Relaxed point defects in Na2Al2Si2Te2Se5S (P1)

Each is one defect in a periodic cell, named by the atoms that it adds and removes. Nearby atoms may have rearranged, and its site needn't be the most stable one. Unless it was free, the lattice is the bulk crystal's, which may come from another functional.

Na in place of one Se atom (Al8Na9S4Se19Si8Te8, charge -3), relaxed in r2SCAN+rVV10:
56
Lattice="5.865 4.919 9.5781 12.4484 -0.0012 0.0003 1.8992 12.9493 0.0006" pbc="T T T"
Na 6.564 1.027 0.598
Na 1.716 7.125 0.919
Se 4.988 8.442 1.055
Na 0.918 1.061 1.216
Se 3.818 1.918 1.209
Se 11.214 8.459 1.187
Na 8.073 7.08 1.25
Se 10.448 1.822 1.437
Al 4.621 4.12 1.543
Al 11.058 4.084 1.558
Al 5.725 10.642 1.651
Al 11.939 10.69 1.727
Se 13.398 4.402 1.883
Se 7.015 4.328 1.981
Se 8.061 11.038 2.01
Se 14.283 11.06 2.026
S 4.026 5.059 3.527
S 10.421 5.089 3.539
S 5.025 11.385 3.669
S 11.325 11.507 3.75
Si 12.547 5.337 3.775
Si 6.119 5.275 3.883
Te 13.349 7.715 3.938
Si 7.103 11.808 3.94
Na 8.865 2.485 4.026
Si 13.432 11.87 3.981
Te 6.819 7.671 4.125
Te 7.616 14.258 4.259
Te 14.058 14.27 4.365
Se 13.241 4.356 5.733
Se 6.78 4.2 5.778
Se 14.233 10.847 5.882
Se 7.915 10.856 5.883
Na 3.811 3.645 6.07
Al 13.771 6.693 6.323
Na 11.351 9.945 6.312
Al 7.834 6.494 6.439
Na 5.134 9.338 6.437
Al 8.569 13.111 6.401
Al 14.888 13.076 6.505
Na 10.58 5.316 6.636
Se 10.919 13.513 6.727
Se 17.2 13.524 6.93
Se 15.999 6.841 7.089
Se 12.08 7.497 7.672
Se 6.682 7.575 8.335
Se 7.843 14.135 8.44
Si 9.114 7.671 8.451
Se 14.041 13.969 8.556
Si 10.114 14.373 8.698
Si 16.274 14.349 8.845
Te 9.719 10.325 9.013
Te 10.766 16.783 9.045
Si 14.901 7.559 9.13
Te 15.84 10.101 9.087
Te 16.869 16.774 9.15

Na in place of one Se atom (Al8Na9S4Se19Si8Te8, charge +2, atomic moments summing to 0.5 μB), relaxed in r2SCAN+rVV10:
56
Lattice="5.865 4.919 9.5781 12.4484 -0.0012 0.0003 1.8992 12.9493 0.0006" pbc="T T T"
Na 0.851 0.788 1.045
Se 4.915 8.471 1.128
Se 3.667 1.986 1.226
Se 10.428 2.032 1.222
Se 11.206 8.51 1.267
Na 14.284 7.772 1.39
Al 11.003 4.297 1.72
Al 5.705 10.678 1.671
Al 12.029 10.719 1.7
Al 3.431 4.24 1.921
Se 8.064 11.01 2.043
Na 9.814 13.603 1.956
Se 13.377 4.859 2.06
Se 14.351 11.009 2.137
S 5.034 11.605 3.619
S 11.308 11.656 3.643
S 10.405 5.149 3.721
S 4.032 5.088 3.886
Si 6.189 5.309 3.898
Si 7.122 11.907 3.929
Si 13.414 11.949 4.006
Si 12.471 5.54 4.092
Te 6.889 7.718 4.111
Te 7.82 14.309 4.244
Te 14.127 14.363 4.221
Na 9.936 9.073 4.438
Te 13.035 7.944 4.45
Na 9.616 2.979 5.44
Se 6.959 4.4 5.892
Se 13.317 4.472 5.921
Se 7.837 10.882 5.863
Na 4.773 9.885 6.015
Se 14.149 11.023 5.976
Na 4.067 3.279 6.183
Al 7.676 6.653 6.378
Al 8.65 13.071 6.419
Al 14.948 13.257 6.423
Al 13.933 6.729 6.569
Se 10.014 6.982 6.908
Se 16.254 7.09 6.935
Se 10.992 13.353 6.892
Se 17.262 13.442 6.96
Se 6.829 7.723 8.341
Se 7.842 14.155 8.394
Se 14.11 14.179 8.485
Na 13.83 17.345 8.584
Se 13.125 7.441 8.722
Si 10.084 14.36 8.742
Si 9.064 7.914 8.762
Si 15.372 7.879 8.884
Na 12.742 11.471 8.87
Si 16.366 14.348 8.859
Te 10.76 16.763 9.029
Te 17.083 16.77 9.072
Te 9.774 10.294 9.219
Te 15.84 10.332 9.209

Na in place of one Se atom (Al8Na9S4Se19Si8Te8, charge -2, atomic moments summing to 0.5 μB), relaxed in r2SCAN+rVV10:
56
Lattice="5.865 4.919 9.5781 12.4484 -0.0012 0.0003 1.8992 12.9493 0.0006" pbc="T T T"
Na 6.581 0.97 0.555
Na 1.725 7.146 0.923
Se 4.959 8.432 1.03
Se 3.801 1.942 1.068
Na 8.14 7.118 1.244
Se 11.216 8.469 1.191
Na 0.891 1.01 1.267
Se 10.442 1.839 1.442
Al 4.656 4.129 1.529
Al 11.056 4.102 1.59
Al 5.709 10.631 1.638
Al 11.94 10.7 1.728
Se 13.403 4.411 1.906
Se 7.045 4.342 1.985
Se 8.045 11.01 2.002
Se 14.288 11.057 2.024
S 4.068 5.051 3.53
S 10.431 5.091 3.582
S 5.017 11.396 3.649
Si 12.561 5.343 3.797
S 11.332 11.525 3.75
Si 6.159 5.28 3.886
Te 13.358 7.717 3.946
Si 7.095 11.795 3.921
Na 8.936 2.403 4.015
Si 13.444 11.872 3.98
Te 6.92 7.659 4.209
Te 7.64 14.234 4.215
Te 14.079 14.269 4.365
Se 13.256 4.352 5.743
Se 6.848 4.248 5.819
Se 14.248 10.847 5.88
Se 7.886 10.858 5.871
Na 3.821 3.654 6.119
Na 11.391 9.909 6.246
Al 13.754 6.691 6.33
Na 5.03 9.397 6.411
Al 8.572 13.103 6.38
Al 7.667 6.517 6.544
Al 14.897 13.076 6.51
Na 10.566 5.286 6.632
Se 10.921 13.486 6.718
Se 17.207 13.521 6.937
Se 15.973 6.867 7.107
Se 12.043 7.477 7.66
Se 6.616 7.605 8.396
Si 9.038 7.701 8.428
Se 7.838 14.131 8.411
Se 14.044 13.983 8.55
Si 10.104 14.362 8.67
Si 16.278 14.357 8.846
Te 9.701 10.264 8.965
Te 10.761 16.766 9.027
Te 15.845 10.121 9.115
Si 14.895 7.589 9.16
Te 16.875 16.784 9.153

Na in place of one Te atom (Al8Na9S4Se20Si8Te7, charge +1), relaxed in r2SCAN+rVV10:
56
Lattice="5.865 4.919 9.5781 12.4484 -0.0012 0.0003 1.8992 12.9493 0.0006" pbc="T T T"
Se 10.143 1.959 1.11
Se 11.121 8.441 1.112
Na 6.981 0.684 1.185
Na 0.888 0.755 1.176
Se 3.928 1.571 1.19
Se 4.877 8.273 1.165
Na 1.906 7.366 1.446
Na 8.292 7.361 1.448
Al 4.508 3.863 1.501
Al 10.922 4.179 1.584
Al 5.63 10.535 1.596
Al 11.865 10.69 1.589
Se 6.847 4.487 1.776
Se 13.256 4.522 1.982
Se 7.97 10.85 2.042
Se 14.195 10.959 2.037
S 3.94 4.965 3.429
S 10.218 5.09 3.543
S 4.924 11.492 3.528
S 11.141 11.522 3.573
Si 6.039 5.324 3.771
Si 12.32 5.387 3.879
Si 7.01 11.759 3.918
Si 13.232 11.822 3.922
Te 6.711 7.721 4.216
Te 12.938 7.802 4.222
Te 13.878 14.235 4.212
Te 7.797 14.123 4.292
Na 9.938 9.107 4.627
Se 6.84 4.409 5.747
Na 3.664 3.247 5.795
Se 13.05 4.406 5.831
Na 4.587 9.753 5.843
Na 9.954 3.299 5.874
Se 7.644 10.699 5.87
Se 14.055 10.856 5.855
Al 13.795 6.626 6.378
Al 14.779 13.102 6.376
Al 7.613 6.634 6.476
Al 8.535 12.85 6.451
Se 16.133 6.949 6.81
Se 17.101 13.436 6.81
Se 9.947 7.059 6.923
Se 10.876 12.979 6.965
Na 12.276 10.542 8.282
Se 13.014 7.554 8.445
Se 6.916 7.65 8.533
Se 7.742 13.796 8.495
Se 13.961 13.96 8.461
Si 15.283 7.837 8.737
Si 16.209 14.31 8.728
Si 9.988 14.092 8.768
Te 10.663 16.511 8.921
Si 9.201 7.919 8.976
Te 15.944 10.255 8.969
Te 16.892 16.718 8.97

Na in place of one Te atom (Al8Na9S4Se20Si8Te7, charge +3), relaxed in r2SCAN+rVV10:
56
Lattice="5.865 4.919 9.5781 12.4484 -0.0012 0.0003 1.8992 12.9493 0.0006" pbc="T T T"
Se 4.778 8.467 1.039
Se 10.075 1.987 1.134
Se 11.215 8.472 1.112
Na 7.205 0.606 1.177
Se 3.862 1.485 1.277
Na 14.118 7.559 1.29
Na 12.907 0.822 1.362
Al 10.907 4.212 1.538
Na 8.628 7.214 1.64
Al 5.706 10.595 1.61
Al 11.891 10.742 1.58
Se 6.828 4.451 1.864
Se 13.235 4.578 1.932
Se 14.222 10.997 2.039
Se 8.032 10.802 2.123
Al 4.813 3.317 2.394
S 10.17 5.176 3.451
S 4.932 11.581 3.483
S 11.16 11.646 3.527
S 3.948 4.895 3.699
Si 6.052 5.343 3.846
Si 12.284 5.439 3.834
Si 7.008 11.825 3.887
Si 13.25 11.898 3.915
Te 7.86 14.223 4.075
Te 6.658 7.761 4.168
Te 12.855 7.857 4.255
Te 13.923 14.295 4.271
Na 9.972 9.373 4.715
Na 9.846 3.243 5.514
Se 6.915 4.317 5.716
Na 16.81 9.685 5.678
Se 12.975 4.417 5.774
Se 14.032 10.888 5.835
Se 7.624 10.957 5.923
Na 3.852 3.45 6.178
Al 7.569 6.546 6.279
Al 13.705 6.615 6.38
Al 8.479 13.13 6.435
Al 14.814 13.106 6.406
Se 9.927 6.806 6.799
Se 16.055 6.902 6.802
Se 17.136 13.469 6.807
Se 10.827 13.22 6.853
Na 12.549 10.627 8.39
Se 7.74 14.322 8.359
Se 6.805 7.16 8.484
Se 12.943 7.544 8.47
Se 14.001 13.846 8.54
Si 9.988 14.34 8.648
Si 8.886 6.399 8.749
Si 15.218 7.812 8.726
Si 16.235 14.293 8.736
Te 11.235 16.633 8.776
Te 15.93 10.222 8.898
Te 16.833 16.726 8.972

Na in place of one Te atom (Al8Na9S4Se20Si8Te7, charge -1), relaxed in r2SCAN+rVV10:
56
Lattice="5.865 4.919 9.5781 12.4484 -0.0012 0.0003 1.8992 12.9493 0.0006" pbc="T T T"
Se 3.927 2.004 0.926
Se 10.091 1.926 1.039
Se 11.036 8.415 1.14
Na 1.036 1.129 1.167
Na 6.746 1.115 1.228
Se 4.96 8.34 1.19
Al 4.301 4.481 1.347
Na 2.332 6.879 1.342
Na 8.117 7.096 1.27
Al 10.935 4.111 1.539
Al 5.621 10.596 1.727
Al 11.834 10.64 1.655
Se 6.889 4.437 1.897
Se 13.283 4.305 1.964
Se 7.954 11.027 2.053
Se 14.147 10.985 2.105
S 10.264 5.036 3.486
S 3.973 5.002 3.718
S 11.082 11.395 3.658
Si 6.061 5.228 3.842
Si 12.374 5.268 3.824
S 4.957 11.356 3.758
Te 13.111 7.677 4.022
Si 7.04 11.773 4.007
Si 13.16 11.772 4.006
Te 6.831 7.644 4.136
Te 13.777 14.2 4.256
Te 7.628 14.186 4.359
Na 10.012 8.706 4.488
Se 6.834 4.287 5.818
Se 13.096 4.355 5.813
Se 7.907 10.742 5.887
Na 3.739 3.364 6.015
Na 9.971 3.531 6.044
Se 13.907 10.841 5.97
Na 5.186 9.497 6.229
Al 13.827 6.604 6.284
Al 7.682 6.488 6.363
Al 14.693 13.071 6.426
Al 8.531 12.983 6.49
Se 10.013 6.524 6.605
Se 16.156 6.856 6.784
Se 17.02 13.456 6.85
Se 10.858 13.295 6.961
Se 7.001 7.74 8.237
Na 11.335 10.494 8.165
Se 13.008 7.634 8.288
Si 9.425 8.092 8.436
Se 13.899 13.986 8.5
Se 7.733 13.756 8.618
Si 15.268 7.825 8.653
Si 16.139 14.321 8.777
Te 16.015 10.22 8.931
Si 9.962 14.224 8.868
Te 10.573 16.655 9.129
Te 16.819 16.72 9.068

Na in place of one Te atom (Al8Na9S4Se20Si8Te7, charge -3), relaxed in r2SCAN+rVV10:
56
Lattice="5.865 4.919 9.5781 12.4484 -0.0012 0.0003 1.8992 12.9493 0.0006" pbc="T T T"
Na 6.808 6.738 0.329
Se 10.086 1.855 0.947
Se 4.069 1.916 0.993
Se 10.793 8.35 1.117
Na 7.08 1.183 1.296
Al 10.881 4.064 1.515
Na 3.343 13.443 1.478
Al 11.778 10.49 1.554
Al 4.828 4.119 1.664
Al 5.729 10.589 1.704
Se 7.159 4.212 1.833
Se 14.131 10.766 1.939
Se 13.214 4.28 2.012
Na 2.976 7.251 1.995
Se 8.03 11.324 1.963
Se 5.592 8.413 2.456
S 10.172 4.941 3.5
S 11.138 11.369 3.545
S 4.898 11.83 3.48
S 4.312 5.169 3.576
Na 8.19 8.369 3.7
Si 12.267 5.212 3.839
Si 13.233 11.675 3.83
Si 6.986 12.087 3.838
Si 6.582 5.586 3.883
Te 12.93 7.634 4.044
Te 13.87 14.096 4.072
Te 7.653 14.443 4.312
Na 4.982 9.262 5.224
Se 7.636 10.84 5.663
Se 12.966 4.309 5.835
Se 14.028 10.738 5.778
Na 9.642 3.223 5.923
Se 6.92 4.352 5.912
Na 4.086 3.643 6.099
Na 10.943 10.08 6.208
Al 13.738 6.54 6.268
Al 7.073 6.885 6.268
Al 14.703 13 6.293
Al 8.434 13.04 6.373
Se 10.778 13.216 6.546
Se 9.719 7.231 6.637
Se 16.09 6.836 6.672
Se 16.988 13.394 6.804
Se 12.969 7.59 8.253
Se 13.794 13.938 8.3
Se 7.667 13.723 8.46
Si 15.239 7.794 8.584
Si 8.98 7.817 8.701
Si 16.032 14.226 8.7
Se 6.799 7.257 8.784
Si 10.051 13.663 8.831
Te 16.042 10.15 8.86
Te 10.625 16.263 9.033
Te 16.787 16.619 8.978
Te 9.629 10.273 9.119

Na in place of one Te atom (Al8Na9S4Se20Si8Te7, charge +2, atomic moments summing to 0.5 μB), relaxed in r2SCAN+rVV10:
56
Lattice="5.865 4.919 9.5781 12.4484 -0.0012 0.0003 1.8992 12.9493 0.0006" pbc="T T T"
Na 7.105 0.63 1.088
Se 10.13 1.969 1.068
Se 11.169 8.437 1.051
Na 13.039 0.74 1.178
Se 4.042 1.567 1.243
Se 4.8 8.345 1.158
Na 14.253 7.43 1.413
Al 10.941 4.187 1.543
Al 5.554 10.624 1.514
Al 11.841 10.693 1.555
Na 8.578 7.284 1.662
Se 6.924 4.485 1.947
Se 13.27 4.545 1.964
Se 7.907 10.873 1.959
Se 14.162 10.973 2.017
Al 4.92 3.328 2.473
S 4.876 11.622 3.445
S 10.197 5.13 3.463
S 11.095 11.578 3.506
S 3.991 4.916 3.723
Si 12.299 5.419 3.844
Si 6.962 11.832 3.795
Si 6.087 5.402 3.893
Si 13.184 11.875 3.882
Te 6.679 7.818 4.182
Te 12.878 7.842 4.223
Te 7.901 14.187 4.156
Te 13.82 14.285 4.197
Na 10.058 9.347 4.881
Na 16.854 9.801 5.684
Se 6.919 4.426 5.796
Se 13.018 4.426 5.791
Se 7.564 10.826 5.783
Se 14.005 10.891 5.804
Na 10.006 3.487 5.852
Na 3.957 3.408 6.197
Al 7.585 6.675 6.332
Al 14.751 13.135 6.329
Al 13.738 6.642 6.372
Al 8.485 12.917 6.452
Se 9.978 6.852 6.72
Se 17.076 13.478 6.735
Se 16.089 6.94 6.766
Se 10.815 12.972 6.923
Se 12.985 7.612 8.441
Na 12.572 10.774 8.436
Se 7.676 13.909 8.431
Se 6.962 7.542 8.492
Se 13.945 13.884 8.469
Si 8.979 6.531 8.74
Si 15.263 7.843 8.692
Si 9.943 14.1 8.724
Si 16.192 14.283 8.682
Te 10.609 16.62 8.832
Te 15.972 10.246 8.914
Te 16.825 16.71 8.948

Na in place of one Te atom (Al8Na9S4Se20Si8Te7, charge -2, atomic moments summing to 0.4 μB), relaxed in r2SCAN+rVV10:
56
Lattice="5.865 4.919 9.5781 12.4484 -0.0012 0.0003 1.8992 12.9493 0.0006" pbc="T T T"
Na 6.769 6.825 0.313
Se 4.066 1.937 0.962
Se 10.076 1.893 0.958
Se 10.772 8.361 1.123
Na 7.107 1.159 1.304
Na 3.307 13.442 1.406
Al 10.884 4.093 1.537
Al 11.781 10.491 1.557
Al 4.791 4.146 1.675
Al 5.72 10.54 1.713
Se 14.139 10.757 1.925
Se 13.226 4.294 2.004
Se 7.122 4.374 1.953
Na 2.983 7.341 1.994
Se 8.017 11.3 1.951
Se 5.64 8.386 2.569
S 4.873 11.834 3.444
S 10.198 4.938 3.541
S 4.221 5.118 3.629
Na 8.336 8.497 3.588
S 11.155 11.372 3.551
Si 12.3 5.215 3.849
Si 13.254 11.675 3.819
Si 6.96 12.051 3.817
Si 6.428 5.535 4.003
Te 12.943 7.643 4.049
Te 13.888 14.098 4.052
Te 7.631 14.394 4.282
Na 4.784 9.446 5.23
Se 7.594 10.81 5.656
Se 13.024 4.32 5.84
Se 14.068 10.747 5.769
Na 9.735 3.091 5.92
Se 6.908 4.211 5.947
Na 3.962 3.507 6.112
Na 11.021 10.116 6.19
Al 7.276 6.601 6.301
Al 13.776 6.561 6.268
Al 14.72 13.019 6.279
Al 8.409 13.006 6.364
Se 9.721 7.178 6.589
Se 10.756 13.177 6.568
Se 16.124 6.882 6.678
Se 16.998 13.428 6.811
Se 12.997 7.606 8.26
Se 13.786 13.963 8.274
Se 7.65 13.711 8.446
Se 6.8 7.302 8.634
Si 15.262 7.839 8.591
Si 9 7.843 8.666
Si 16.019 14.25 8.706
Si 10.016 13.644 8.83
Te 16.03 10.195 8.897
Te 10.63 16.224 9.037
Te 16.778 16.638 8.998
Te 9.636 10.284 9.096

Na in place of one Al atom (Al7Na9S4Se20Si8Te8, charge -2), relaxed in r2SCAN+rVV10:
56
Lattice="5.865 4.919 9.5781 12.4484 -0.0012 0.0003 1.8992 12.9493 0.0006" pbc="T T T"
Na 7.777 6.913 0.949
Se 4.877 8.358 1.017
Na 6.772 0.784 1.082
Na 0.857 0.992 1.14
Se 3.886 1.929 1.076
Se 10.227 1.943 1.085
Se 11.117 8.425 1.092
Na 2.067 7.106 1.212
Al 4.736 4.102 1.563
Al 11.019 4.162 1.57
Al 11.867 10.642 1.621
Al 5.626 10.533 1.654
Se 7.074 4.202 1.996
Se 13.339 4.434 2.039
Se 7.967 10.88 1.987
Se 14.194 11.023 2.012
S 4.042 5.066 3.471
S 10.306 5.064 3.528
S 11.17 11.48 3.609
S 4.971 11.24 3.702
Si 6.175 5.217 3.875
Si 12.393 5.349 3.898
Te 6.952 7.576 3.877
Si 7.054 11.692 3.917
Si 13.258 11.834 3.931
Te 13.109 7.756 4.137
Te 7.569 14.122 4.176
Te 13.887 14.252 4.219
Se 6.619 3.976 5.709
Na 10.757 9.497 5.734
Na 3.706 3.387 5.836
Na 9.605 3.422 5.796
Se 13.093 4.403 5.876
Se 7.936 10.795 5.856
Se 14.007 10.871 5.867
Na 5.356 9.33 6.096
Al 13.881 6.624 6.355
Al 8.516 13.078 6.355
Al 14.757 13.087 6.383
Na 7.511 6.361 6.48
Se 10.835 13.526 6.744
Se 16.234 6.849 6.786
Se 17.079 13.49 6.797
Se 10.158 6.913 6.894
Se 13.132 7.6 8.384
Se 7.71 13.968 8.429
Se 13.958 13.985 8.45
Si 9.105 7.849 8.625
Se 6.863 7.878 8.58
Si 15.384 7.811 8.688
Si 9.953 14.326 8.7
Si 16.201 14.318 8.743
Te 9.946 10.24 8.943
Te 16.084 10.225 8.935
Te 16.849 16.731 9.038
Te 10.63 16.714 9.081

Na in place of one Al atom (Al7Na9S4Se20Si8Te8, charge -1, atomic moments summing to 0.6 μB), relaxed in r2SCAN+rVV10:
56
Lattice="5.865 4.919 9.5781 12.4484 -0.0012 0.0003 1.8992 12.9493 0.0006" pbc="T T T"
Se 3.981 2.009 0.863
Na 1.803 7.178 1.044
Se 4.823 8.314 0.999
Se 11.177 8.43 1.05
Na 6.944 0.68 1.054
Se 10.172 1.968 1.086
Na 8.06 7.301 1.305
Na 1.042 1.181 1.397
Al 4.788 4.205 1.475
Al 11.004 4.183 1.566
Al 5.603 10.473 1.635
Al 11.914 10.666 1.578
Se 7.129 4.418 1.873
Se 7.967 10.693 1.945
Se 14.235 11.058 1.975
Se 13.32 4.486 2.089
S 4.161 5.103 3.465
S 10.264 5.101 3.511
S 11.19 11.494 3.557
S 5 11.087 3.719
Si 6.29 5.119 3.89
Si 12.34 5.396 3.93
Si 7.085 11.553 3.872
Si 13.276 11.848 3.889
Te 7.583 13.998 4.023
Te 13.073 7.787 4.157
Te 13.898 14.269 4.217
Te 7.138 7.447 4.395
Se 6.768 3.718 5.561
Na 3.742 3.247 5.69
Na 9.732 3.433 5.786
Se 7.999 10.759 5.829
Se 14.013 10.869 5.827
Se 13.014 4.425 5.904
Na 10.973 9.62 5.872
Al 13.857 6.625 6.348
Na 5.375 9.418 6.329
Al 8.574 13.066 6.253
Al 14.781 13.07 6.361
Se 9.6 7.009 6.592
Se 17.116 13.445 6.749
Se 10.889 13.505 6.705
Se 16.197 6.894 6.79
Na 6.79 5.815 7.197
Se 7.751 14.007 8.307
Se 13.064 7.585 8.376
Se 14.005 13.99 8.422
Si 8.925 7.966 8.538
Si 15.317 7.837 8.7
Se 6.707 8 8.716
Si 9.991 14.301 8.651
Si 16.251 14.312 8.684
Te 9.863 10.303 8.875
Te 15.995 10.25 8.955
Te 16.923 16.718 8.964
Te 10.679 16.697 9.059

Al in place of one S atom (Al9Na8S3Se20Si8Te8, charge +1), relaxed in r2SCAN+rVV10:
56
Lattice="5.865 4.919 9.5781 12.4484 -0.0012 0.0003 1.8992 12.9493 0.0006" pbc="T T T"
Se 3.966 1.876 0.926
Na 7.526 7.081 1.049
Na 6.85 0.753 1.055
Na 1.049 0.768 1.249
Se 9.885 1.914 1.243
Se 11.113 8.339 1.173
Se 4.83 8.448 1.159
Al 5.65 10.66 1.637
Al 10.818 4.074 1.705
Se 13.221 4.116 1.67
Al 4.328 4.154 1.659
Al 11.922 10.555 1.656
Se 14.25 10.931 2.029
Se 7.977 10.977 2.103
Se 6.647 4.507 2.218
Si 12.779 5.13 3.626
S 11.234 11.412 3.641
S 4.911 11.606 3.575
Te 14.022 7.36 3.721
S 10.664 5.086 3.761
Al 3.378 5.193 3.773
Si 13.322 11.766 3.927
Si 6.997 11.9 3.943
Si 5.852 5.448 4.17
Te 6.745 7.835 4.173
Te 13.978 14.179 4.244
Te 7.683 14.312 4.198
Se 14.05 4.205 5.401
Na 9.687 3.034 5.609
Na 4.654 9.782 5.82
Se 7.025 4.456 5.926
Se 14.057 10.776 5.881
Se 7.73 10.922 5.908
Na 10.938 9.998 6.076
Al 14.229 6.528 6.256
Al 7.717 6.715 6.28
Al 14.788 13.012 6.437
Al 8.538 13.135 6.366
Se 10.045 7.082 6.644
Se 10.873 13.367 6.836
Na 6.461 16.064 6.801
Se 17.119 13.322 6.915
Se 16.418 6.97 7.017
Se 13.057 7.425 8.116
Se 6.907 7.592 8.333
Se 7.759 14.021 8.46
Se 13.965 13.982 8.458
Si 9.16 7.88 8.597
Si 15.225 7.793 8.795
Si 16.204 14.227 8.815
Si 10.023 14.306 8.762
Te 9.721 10.295 8.962
Te 10.757 16.695 8.972
Na 6.557 11.318 9.106
Te 16.85 16.652 9.088
Te 15.752 10.227 9.168

Al in place of one S atom (Al9Na8S3Se20Si8Te8, charge +3), loosely relaxed in r2SCAN+rVV10:
56
Lattice="5.865 4.919 9.5781 12.4484 -0.0012 0.0003 1.8992 12.9493 0.0006" pbc="T T T"
Na 6.983 0.539 0.927
Na 12.712 0.51 0.975
Se 4.08 1.938 1.13
Se 9.877 1.924 1.233
Se 11.038 8.325 1.151
Se 4.927 8.374 1.209
Al 5.241 3.96 1.259
Na 8.138 7.539 1.31
Al 11.901 10.504 1.701
Al 10.878 4.061 1.757
Al 5.568 10.728 1.761
Se 13.286 3.991 1.868
Se 7.265 4.637 2.103
Se 14.23 10.766 2.145
Se 7.916 10.932 2.077
Al 3.828 6.488 2.492
S 11.175 11.399 3.643
Si 5.937 5.62 3.719
Te 13.966 7.328 3.666
S 4.924 11.638 3.697
Si 12.756 5.03 3.782
S 10.631 5.126 3.758
Si 13.265 11.705 3.992
Si 7.04 11.869 3.978
Te 6.743 7.972 4.197
Te 13.973 14.096 4.205
Te 7.83 14.249 4.187
Se 6.506 4.604 5.704
Se 13.539 4.202 5.776
Na 16.899 9.831 5.898
Se 7.765 10.865 5.935
Se 13.945 10.756 5.983
Na 10.889 9.999 6.054
Al 14.193 6.448 6.284
Na 5.923 15.896 6.276
Na 12.439 16.124 6.27
Al 7.472 6.729 6.366
Al 14.74 12.991 6.429
Al 8.57 13.091 6.385
Se 9.837 7.129 6.821
Se 17.087 13.249 6.908
Se 10.889 13.325 6.922
Se 16.38 6.942 7.007
Se 13.051 7.5 8.125
Se 13.96 14.103 8.412
Se 6.766 7.548 8.513
Se 7.692 13.925 8.474
Si 8.998 7.822 8.82
Si 15.236 7.816 8.783
Si 9.917 14.218 8.766
Si 16.216 14.265 8.773
Te 10.588 16.623 9.071
Te 17.008 16.635 9.079
Te 15.86 10.217 9.172
Na 18.817 11.316 9.172
Te 9.646 10.341 9.285

Al in place of one S atom (Al9Na8S3Se20Si8Te8, charge -1), relaxed in r2SCAN+rVV10:
56
Lattice="5.865 4.919 9.5781 12.4484 -0.0012 0.0003 1.8992 12.9493 0.0006" pbc="T T T"
Se 3.897 2.116 0.969
Se 4.791 8.387 0.993
Se 10.168 1.878 1.098
Na 1.9 7.13 1.087
Se 11.087 8.375 1.126
Na 0.904 0.972 1.182
Na 6.935 1.066 1.226
Na 8.111 6.962 1.322
Al 4.733 4.428 1.549
Al 10.926 4.111 1.551
Al 5.597 10.55 1.648
Al 11.816 10.615 1.626
Se 7.176 4.139 1.938
Se 13.282 4.394 1.937
Se 7.931 10.9 2.039
Se 14.156 10.989 1.952
S 10.259 5.061 3.49
S 11.168 11.499 3.609
S 4.903 11.313 3.669
Si 12.357 5.317 3.819
Al 3.754 5.464 3.803
Si 6.094 4.7 3.921
Si 6.982 11.741 3.923
Si 13.271 11.811 3.887
Te 6.412 7.344 4.022
Te 13.064 7.721 4.093
Te 7.503 14.192 4.18
Te 13.961 14.204 4.21
Se 13.02 4.321 5.78
Na 11.026 9.68 5.827
Se 7.839 10.821 5.838
Se 14.025 10.801 5.813
Se 7.269 4.136 5.924
Na 10.131 3.396 5.992
Na 4.916 9.552 6.022
Al 7.584 6.484 6.22
Al 13.992 6.473 6.202
Al 8.513 13.087 6.32
Al 14.762 13.015 6.394
Na 4.415 3.442 6.594
Se 9.908 6.972 6.604
Se 10.83 13.528 6.722
Se 16.262 6.729 6.818
Se 17.074 13.408 6.84
Se 13.1 7.471 8.225
Se 6.83 7.575 8.234
Se 7.708 14.06 8.366
Si 9.087 7.905 8.54
Se 13.918 13.853 8.475
Si 15.324 7.733 8.685
Te 9.876 10.282 8.726
Si 9.967 14.383 8.661
Si 16.153 14.23 8.757
Te 16.007 10.159 8.919
Te 16.722 16.663 9.055
Te 10.703 16.755 9.087

Al in place of one S atom (Al9Na8S3Se20Si8Te8, charge -3), relaxed in r2SCAN+rVV10:
56
Lattice="5.865 4.919 9.5781 12.4484 -0.0012 0.0003 1.8992 12.9493 0.0006" pbc="T T T"
Se 10.148 1.872 0.993
Se 3.858 1.951 1.046
Na 6.883 1.284 1.147
Se 11.089 8.349 1.061
Se 4.915 8.416 1.081
Na 0.84 1.021 1.165
Na 8.034 6.934 1.262
Na 2.163 7.007 1.418
Al 10.838 4.119 1.47
Al 11.832 10.576 1.566
Al 5.68 10.617 1.676
Al 4.422 4.285 1.813
Se 14.165 10.979 1.927
Se 13.153 4.372 1.968
Se 8.013 11.033 1.966
Se 6.839 4.355 2.122
S 10.056 5.08 3.351
S 11.158 11.453 3.547
S 5.03 11.385 3.695
Si 12.136 5.298 3.831
Si 7.137 11.785 3.941
Si 13.255 11.785 3.863
Al 3.473 4.8 4.085
Si 5.836 5.223 4.085
Te 12.936 7.676 4.063
Te 7.113 7.815 4.101
Te 7.574 14.242 4.225
Te 13.868 14.197 4.181
Na 10.615 9.43 5.502
Na 9.813 3.355 5.756
Se 12.59 4.28 5.794
Al 14.406 6.102 5.772
Se 14.022 10.796 5.778
Se 7.951 10.87 5.912
Se 7.114 4.4 5.955
Na 5.179 9.584 5.992
Al 7.746 6.66 6.286
Al 14.739 13.017 6.341
Al 8.536 13.144 6.372
Na 6.38 16.213 6.647
Se 16.551 6.913 6.735
Se 10.07 6.889 6.84
Se 17.063 13.405 6.77
Se 10.855 13.563 6.784
Se 13.309 7.15 7.923
Se 6.916 7.707 8.3
Se 13.925 13.863 8.432
Si 15.395 7.689 8.508
Se 7.746 13.998 8.486
Si 9.167 7.898 8.67
Si 16.164 14.22 8.703
Te 15.899 10.155 8.846
Si 10.001 14.375 8.751
Te 9.974 10.246 8.891
Te 16.75 16.648 8.998
Te 10.678 16.765 9.114
